Relaxed structures from a DFT study of (2,4-dimethylpentadienyl)(ethylcyclopentadienyl)ruthenium adsorbed on bare Ru(0001)

They can include metastable forms and reference structures, such as a clean host or a free molecule. Learned potentials proposed many of the starting structures, and made any amorphous part.

A slab (C14H20Ru65), relaxed in r2SCAN+rVV10 with the first 32 atoms held:
99
Lattice="10.788 0 0 -5.394 9.3427 0 0 0 30" pbc="T T F"
Ru 0 1.557 5
Ru 2.697 1.557 5
Ru 5.394 1.557 5
Ru 8.091 1.557 5
Ru -1.349 3.893 5
Ru 1.349 3.893 5
Ru 4.045 3.893 5
Ru 6.743 3.893 5
Ru -2.697 6.229 5
Ru 0 6.229 5
Ru 2.697 6.229 5
Ru 5.394 6.229 5
Ru -4.045 8.564 5
Ru -1.349 8.564 5
Ru 1.349 8.564 5
Ru 4.045 8.564 5
Ru 1.349 0.779 7.126
Ru 4.045 0.779 7.126
Ru 6.743 0.779 7.126
Ru 9.44 0.779 7.126
Ru 0 3.114 7.126
Ru 2.697 3.114 7.126
Ru 5.394 3.114 7.126
Ru 8.091 3.114 7.126
Ru -1.349 5.45 7.126
Ru 1.349 5.45 7.126
Ru 4.045 5.45 7.126
Ru 6.743 5.45 7.126
Ru -2.697 7.786 7.126
Ru 0 7.786 7.126
Ru 2.697 7.786 7.126
Ru 5.394 7.786 7.126
Ru 0.012 1.548 9.244
Ru 2.7 1.549 9.237
Ru 5.401 1.549 9.247
Ru 8.095 1.549 9.249
Ru -1.342 3.886 9.244
Ru 1.353 3.9 9.237
Ru 4.065 3.907 9.238
Ru 6.761 3.864 9.23
Ru -2.693 6.236 9.247
Ru 0.015 6.215 9.237
Ru 5.4 6.247 9.217
Ru -4.049 8.574 9.239
Ru 2.703 6.225 9.253
Ru 4.079 8.55 9.269
Ru -1.36 8.568 9.257
Ru 1.361 8.557 9.259
Ru 4.083 0.789 11.289
Ru 6.732 0.786 11.28
Ru 9.421 0.752 11.293
Ru -0.03 3.119 11.307
Ru 5.428 3.063 11.267
Ru 8.072 3.098 11.27
Ru 2.733 3.157 11.315
Ru -1.366 5.442 11.291
Ru 6.747 5.415 11.274
Ru 1.377 5.469 11.278
Ru 4.049 5.483 11.315
Ru 0.027 7.788 11.292
Ru 2.693 7.779 11.294
Ru -2.617 7.741 11.372
Ru 1.332 0.9 11.459
Ru 5.43 7.765 11.453
H 6.441 5.357 13.04
C 5.585 6.194 12.972
C 2.166 2.07 13.147
H 2.613 3.163 13.145
C -1.729 6.916 13.133
H 4.629 5.572 13.164
H -1.631 5.763 13.188
C 0.716 1.991 13.303
H 0.117 2.959 13.266
H -0.676 7.282 13.264
Ru -3.852 8.741 13.539
H 8.722 0.15 13.798
H 8.56 1.908 13.787
C 2.74 1.18 14.172
C 5.812 6.944 14.235
C 8.695 1.039 14.441
H 3.804 1.114 14.357
C -2.421 7.366 14.395
C 0.45 1.125 14.482
H 3.726 7.402 14.513
C -3.726 7.078 14.914
H -0.686 8.488 15.034
C 1.71 0.83 15.098
H 7.8 0.968 15.064
C 4.574 7.035 15.094
C 9.961 1.162 15.265
C -1.415 7.789 15.448
H 4.309 6.037 15.461
H -0.848 2.119 15.808
H -0.854 6.911 15.788
H 9.998 0.388 16.035
H -3.826 7.29 15.978
H 4.724 7.684 15.955
H 1.837 0.471 16.111
H -1.885 8.248 16.318

A slab (C14H20Ru65), relaxed in r2SCAN+rVV10 with the first 32 atoms held:
99
Lattice="10.788 0 0 -5.394 9.3427 0 0 0 30" pbc="T T F"
Ru 0 1.557 5
Ru 2.697 1.557 5
Ru 5.394 1.557 5
Ru 8.091 1.557 5
Ru -1.349 3.893 5
Ru 1.349 3.893 5
Ru 4.045 3.893 5
Ru 6.743 3.893 5
Ru -2.697 6.229 5
Ru 0 6.229 5
Ru 2.697 6.229 5
Ru 5.394 6.229 5
Ru -4.045 8.564 5
Ru -1.349 8.564 5
Ru 1.349 8.564 5
Ru 4.045 8.564 5
Ru 1.349 0.779 7.126
Ru 4.045 0.779 7.126
Ru 6.743 0.779 7.126
Ru 9.44 0.779 7.126
Ru 0 3.114 7.126
Ru 2.697 3.114 7.126
Ru 5.394 3.114 7.126
Ru 8.091 3.114 7.126
Ru -1.349 5.45 7.126
Ru 1.349 5.45 7.126
Ru 4.045 5.45 7.126
Ru 6.743 5.45 7.126
Ru -2.697 7.786 7.126
Ru 0 7.786 7.126
Ru 2.697 7.786 7.126
Ru 5.394 7.786 7.126
Ru 0.018 1.545 9.249
Ru 5.401 1.555 9.246
Ru 8.084 1.569 9.235
Ru -1.342 3.88 9.238
Ru 1.353 3.9 9.242
Ru 6.75 3.887 9.248
Ru -2.689 6.228 9.227
Ru 0.015 6.219 9.236
Ru 2.7 6.222 9.249
Ru -4.031 8.548 9.242
Ru 4.071 8.546 9.218
Ru -1.348 8.563 9.248
Ru 2.7 1.539 9.256
Ru 4.051 3.893 9.259
Ru 5.403 6.247 9.261
Ru 1.367 8.557 9.25
Ru 4.068 0.801 11.294
Ru 6.727 0.819 11.268
Ru 9.422 0.786 11.28
Ru -0.014 3.094 11.293
Ru 2.717 3.141 11.284
Ru 5.416 3.133 11.282
Ru 8.065 3.101 11.274
Ru -1.36 5.411 11.3
Ru 4.047 5.435 11.298
Ru 6.714 5.427 11.279
Ru 1.379 5.458 11.28
Ru 0.036 7.799 11.321
Ru 2.722 7.761 11.319
Ru 1.359 0.856 11.394
Ru -2.593 7.747 11.438
Ru 5.379 7.806 11.426
C 4.089 8.686 12.96
H 9.211 0.494 13.063
C -2.072 6.507 13.136
C 1.025 1.963 13.199
H 0.073 2.626 13.181
H -1.477 5.501 13.164
H -0.129 7.628 13.235
H 3.067 8.181 13.172
H 1.859 2.687 13.336
C -1.27 7.719 13.303
Ru -3.8 8.628 13.536
H 5.9 0.737 13.824
H 4.437 1.708 13.909
C -3.152 6.617 14.153
C 4.916 8.44 14.174
H 6.913 5.829 14.323
H 4.405 6.351 14.279
C 5.153 1.142 14.518
C 0.995 1.197 14.493
C -1.751 8.416 14.512
C 0.167 0.128 14.935
C 4.489 7.212 14.947
C -2.772 7.61 15.108
H 5.67 1.847 15.172
C 4.474 0.036 15.305
H 2.706 2.259 15.284
H 3.503 7.377 15.396
C 1.716 1.931 15.601
H 5.193 6.97 15.744
H -0.146 8.784 15.813
H 1.15 2.834 15.857
H -5.112 9.243 15.994
H 3.859 0.456 16.103
H -3.14 7.725 16.121
H 1.814 1.328 16.505

A slab (C14H20Ru65), relaxed in r2SCAN+rVV10 with the first 32 atoms held:
99
Lattice="10.788 0 0 -5.394 9.3427 0 0 0 30" pbc="T T F"
Ru 0 1.557 5
Ru 2.697 1.557 5
Ru 5.394 1.557 5
Ru 8.091 1.557 5
Ru -1.349 3.893 5
Ru 1.349 3.893 5
Ru 4.045 3.893 5
Ru 6.743 3.893 5
Ru -2.697 6.229 5
Ru 0 6.229 5
Ru 2.697 6.229 5
Ru 5.394 6.229 5
Ru -4.045 8.564 5
Ru -1.349 8.564 5
Ru 1.349 8.564 5
Ru 4.045 8.564 5
Ru 1.349 0.779 7.126
Ru 4.045 0.779 7.126
Ru 6.743 0.779 7.126
Ru 9.44 0.779 7.126
Ru 0 3.114 7.126
Ru 2.697 3.114 7.126
Ru 5.394 3.114 7.126
Ru 8.091 3.114 7.126
Ru -1.349 5.45 7.126
Ru 1.349 5.45 7.126
Ru 4.045 5.45 7.126
Ru 6.743 5.45 7.126
Ru -2.697 7.786 7.126
Ru 0 7.786 7.126
Ru 2.697 7.786 7.126
Ru 5.394 7.786 7.126
Ru 8.1 1.547 9.249
Ru 0.006 1.555 9.245
Ru 5.405 1.555 9.246
Ru 6.753 3.889 9.25
Ru -2.687 6.226 9.246
Ru 0.013 6.225 9.245
Ru 2.707 6.221 9.244
Ru 5.399 6.224 9.245
Ru -4.039 8.56 9.248
Ru -1.34 8.562 9.249
Ru 1.355 8.562 9.239
Ru 4.056 8.561 9.239
Ru 2.706 1.556 9.254
Ru -1.342 3.889 9.251
Ru 1.367 3.886 9.259
Ru 4.044 3.886 9.259
Ru 1.325 0.766 11.32
Ru 4.08 0.768 11.323
Ru 6.772 0.772 11.29
Ru 9.42 0.771 11.288
Ru -0.028 3.13 11.29
Ru 2.702 3.132 11.343
Ru 5.434 3.131 11.29
Ru 8.094 3.104 11.289
Ru -1.349 5.464 11.291
Ru 1.358 5.475 11.291
Ru 4.048 5.473 11.293
Ru 6.755 5.463 11.292
Ru -2.695 7.733 11.284
Ru 0.015 7.757 11.29
Ru 2.7 7.787 11.298
Ru 5.384 7.755 11.29
H 1.831 0.207 13.165
H 3.566 0.215 13.179
H -0.324 3.494 13.511
H 5.681 3.53 13.537
C 1.243 0.875 13.835
C 4.145 0.884 13.854
C 1.406 2.284 14.02
C 3.974 2.29 14.037
C 2.689 2.94 13.964
H 0.276 0.464 14.101
H 5.112 0.475 14.126
H 2.684 3.989 14.243
C 0.218 3.112 14.403
C 5.154 3.127 14.428
H -2.636 7.454 14.448
H -0.508 2.513 14.955
H 5.89 2.526 14.964
H 0.501 3.991 14.985
H 4.863 3.99 15.027
H -3.128 5.897 15.102
Ru 2.675 1.241 15.425
C -2.718 6.872 15.37
H -1.707 6.716 15.755
H 6.168 7.679 15.974
C -3.61 7.579 16.384
H -0.903 8.759 16.799
C -3.13 8.938 16.793
C 3.615 0.016 16.997
H 0.353 0.735 17.083
C 1.433 0.727 17.125
H -3.706 6.96 17.285
C 3.624 1.371 17.437
C 2.27 1.814 17.518
H 4.502 1.958 17.659
H 1.94 2.793 17.832

The free adsorbate (C14H20Ru), relaxed in r2SCAN+rVV10:
35
C14H20Ru
Ru -0.349 -0.407 -0.461
C 0.965 -1.664 0.78
C 1.781 -0.654 0.173
C 2.659 0.318 0.899
C 3.219 1.425 0.017
C 1.683 -0.837 -1.244
C 0.833 -1.942 -1.509
C 0.384 -2.461 -0.254
H 0.85 -1.819 1.843
H 2.102 0.75 1.736
H 3.492 -0.235 1.35
H 2.42 1.968 -0.49
H 3.882 1.021 -0.75
H 3.794 2.14 0.607
H 2.159 -0.224 -1.993
H 0.566 -2.314 -2.486
H -0.262 -3.314 -0.115
C -2.254 -0.613 -1.47
C -2.458 -0.535 -0.059
C -3.116 -1.665 0.687
C -1.92 0.543 0.706
C -1 1.529 0.238
C -0.298 2.372 1.268
C -0.662 1.626 -1.147
H -2.489 -1.577 -1.913
H -2.473 0.22 -2.122
H -2.977 -2.606 0.155
H -4.194 -1.489 0.76
H -2.721 -1.774 1.699
H -2.038 0.472 1.784
H -0.212 1.861 2.229
H -0.851 3.303 1.429
H 0.701 2.646 0.928
H -1.424 1.695 -1.91
H 0.208 2.241 -1.362

A slab (C14H20Ru65), relaxed in rev-vdW-DF2 with the first 32 atoms held:
99
Lattice="10.8452 0 0 -5.4226 9.3922 0 0 0 30.159" pbc="T T F"
Ru 0 1.565 5.027
Ru 2.711 1.565 5.027
Ru 5.423 1.565 5.027
Ru 8.134 1.565 5.027
Ru -1.356 3.914 5.027
Ru 1.356 3.914 5.027
Ru 4.066 3.914 5.027
Ru 6.779 3.914 5.027
Ru -2.711 6.262 5.027
Ru 0 6.262 5.027
Ru 2.711 6.262 5.027
Ru 5.423 6.262 5.027
Ru -4.066 8.609 5.027
Ru -1.356 8.609 5.027
Ru 1.356 8.609 5.027
Ru 4.066 8.609 5.027
Ru 1.356 0.783 7.164
Ru 4.066 0.783 7.164
Ru 6.779 0.783 7.164
Ru 9.49 0.783 7.164
Ru 0 3.131 7.164
Ru 2.711 3.131 7.164
Ru 5.423 3.131 7.164
Ru 8.134 3.131 7.164
Ru -1.356 5.479 7.164
Ru 1.356 5.479 7.164
Ru 4.066 5.479 7.164
Ru 6.779 5.479 7.164
Ru -2.711 7.827 7.164
Ru 0 7.827 7.164
Ru 2.711 7.827 7.164
Ru 5.423 7.827 7.164
Ru 2.712 1.546 9.304
Ru 0.018 1.553 9.298
Ru 5.428 1.562 9.294
Ru 8.126 1.577 9.282
Ru -1.349 3.9 9.287
Ru 1.359 3.92 9.291
Ru 4.072 3.914 9.305
Ru 6.786 3.909 9.295
Ru -2.704 6.261 9.277
Ru 0.015 6.253 9.285
Ru 2.713 6.255 9.297
Ru 5.431 6.281 9.309
Ru -4.053 8.595 9.292
Ru -1.356 8.608 9.297
Ru 1.372 8.603 9.298
Ru 4.09 8.592 9.265
Ru 6.761 0.821 11.329
Ru 9.472 0.791 11.341
Ru 5.441 3.146 11.342
Ru 8.109 3.118 11.336
Ru 2.736 3.158 11.342
Ru 1.385 5.484 11.343
Ru 6.748 5.454 11.339
Ru 4.088 0.808 11.356
Ru -0.017 3.11 11.354
Ru -1.365 5.437 11.361
Ru 4.07 5.462 11.359
Ru 0.038 7.842 11.382
Ru 2.734 7.801 11.377
Ru 1.365 0.855 11.458
Ru -2.608 7.788 11.497
Ru 5.411 7.845 11.483
C 4.1 8.725 13.018
H 9.249 0.489 13.135
H 0.045 2.601 13.248
H -1.474 5.524 13.235
C -2.079 6.534 13.196
H 3.065 8.219 13.23
C 1.01 1.943 13.282
H -0.131 7.663 13.309
H 1.844 2.675 13.418
C -1.28 7.753 13.369
Ru -3.831 8.66 13.605
H 5.933 0.748 13.944
H 4.454 1.716 14.028
C -3.17 6.639 14.208
C 4.927 8.459 14.234
H 4.418 6.356 14.315
H 6.952 5.84 14.376
C 5.168 1.136 14.64
C 0.975 1.174 14.576
C -1.772 8.447 14.582
C 0.149 0.093 15.01
C 4.494 7.22 14.994
C -2.797 7.631 15.173
H 5.674 1.834 15.325
C 4.48 0.01 15.398
H 2.683 2.256 15.379
H 3.495 7.38 15.438
C 1.688 1.911 15.694
H 5.194 6.971 15.805
H -0.169 8.793 15.907
H 1.107 2.812 15.959
H -5.168 9.251 16.077
H 3.853 0.417 16.206
H -3.164 7.732 16.196
H 1.793 1.299 16.601

A slab (C14H20Ru65), relaxed in vdW-DF2 with the first 32 atoms held:
99
Lattice="11.1785 0 0 -5.5893 9.6809 0 0 0 31.086" pbc="T T F"
Ru 0 1.613 5.181
Ru 2.795 1.613 5.181
Ru 5.589 1.613 5.181
Ru 8.384 1.613 5.181
Ru -1.398 4.034 5.181
Ru 1.398 4.034 5.181
Ru 4.191 4.034 5.181
Ru 6.987 4.034 5.181
Ru -2.795 6.455 5.181
Ru 0 6.455 5.181
Ru 2.795 6.455 5.181
Ru 5.589 6.455 5.181
Ru -4.191 8.874 5.181
Ru -1.398 8.874 5.181
Ru 1.398 8.874 5.181
Ru 4.191 8.874 5.181
Ru 1.398 0.807 7.384
Ru 4.191 0.807 7.384
Ru 6.987 0.807 7.384
Ru 9.782 0.807 7.384
Ru 0 3.227 7.384
Ru 2.795 3.227 7.384
Ru 5.589 3.227 7.384
Ru 8.384 3.227 7.384
Ru -1.398 5.647 7.384
Ru 1.398 5.647 7.384
Ru 4.191 5.647 7.384
Ru 6.987 5.647 7.384
Ru -2.795 8.068 7.384
Ru 0 8.068 7.384
Ru 2.795 8.068 7.384
Ru 5.589 8.068 7.384
Ru -0.003 1.603 9.573
Ru 2.808 1.608 9.58
Ru 5.6 1.613 9.585
Ru 8.387 1.611 9.597
Ru -1.398 4.033 9.568
Ru 1.405 4.032 9.576
Ru 4.194 4.033 9.565
Ru 6.994 4.024 9.581
Ru 0.007 6.449 9.568
Ru 5.601 6.443 9.575
Ru -2.79 6.454 9.58
Ru 2.798 6.451 9.579
Ru -4.183 8.87 9.607
Ru -1.387 8.869 9.593
Ru 1.391 8.871 9.584
Ru 4.199 8.88 9.576
Ru 4.206 0.836 11.703
Ru 6.989 0.832 11.699
Ru 9.772 0.819 11.71
Ru -0.005 3.179 11.68
Ru 2.818 3.196 11.694
Ru 5.575 3.24 11.709
Ru 8.366 3.21 11.697
Ru 1.437 5.64 11.738
Ru 4.228 5.649 11.693
Ru 6.969 5.616 11.697
Ru -1.416 5.678 11.729
Ru -2.769 8.059 11.738
Ru 2.833 8.092 11.68
Ru 1.408 0.958 11.764
Ru 5.478 7.984 11.766
Ru -0.03 8.07 11.767
Ru -4.383 8.979 13.655
C -0.005 5.066 13.981
C -1.083 6.016 13.99
H -0.128 4 14.127
C 1.243 5.771 14.095
H 2.727 8.345 14.124
C -0.468 7.339 14.195
H -2.079 5.771 14.321
C 0.927 7.177 14.323
H 2.165 5.311 14.425
H -1.021 8.217 14.483
H 6.476 0.371 14.55
H 1.004 2.123 14.881
H 4.709 7.153 14.914
C 1.937 8.157 14.87
H 3.367 1.955 14.987
H 6.63 5.616 15.094
C 0.86 1.096 15.193
C 5.319 8 15.203
C 1.387 9.507 15.356
H -0.142 0.869 15.516
H 4.751 8.86 15.516
C 2.003 0.404 15.646
H 4.183 0.534 15.649
H 7.793 0.455 15.72
H 2.453 7.656 15.698
C 6.607 7.7 15.708
C 3.31 1.177 15.752
C 6.956 6.235 15.935
C -3.549 8.676 15.909
H -3.155 6.083 16.094
H -2.587 8.285 16.221
H 0.676 9.37 16.175
H 3.365 1.668 16.73
H 6.429 5.874 16.825
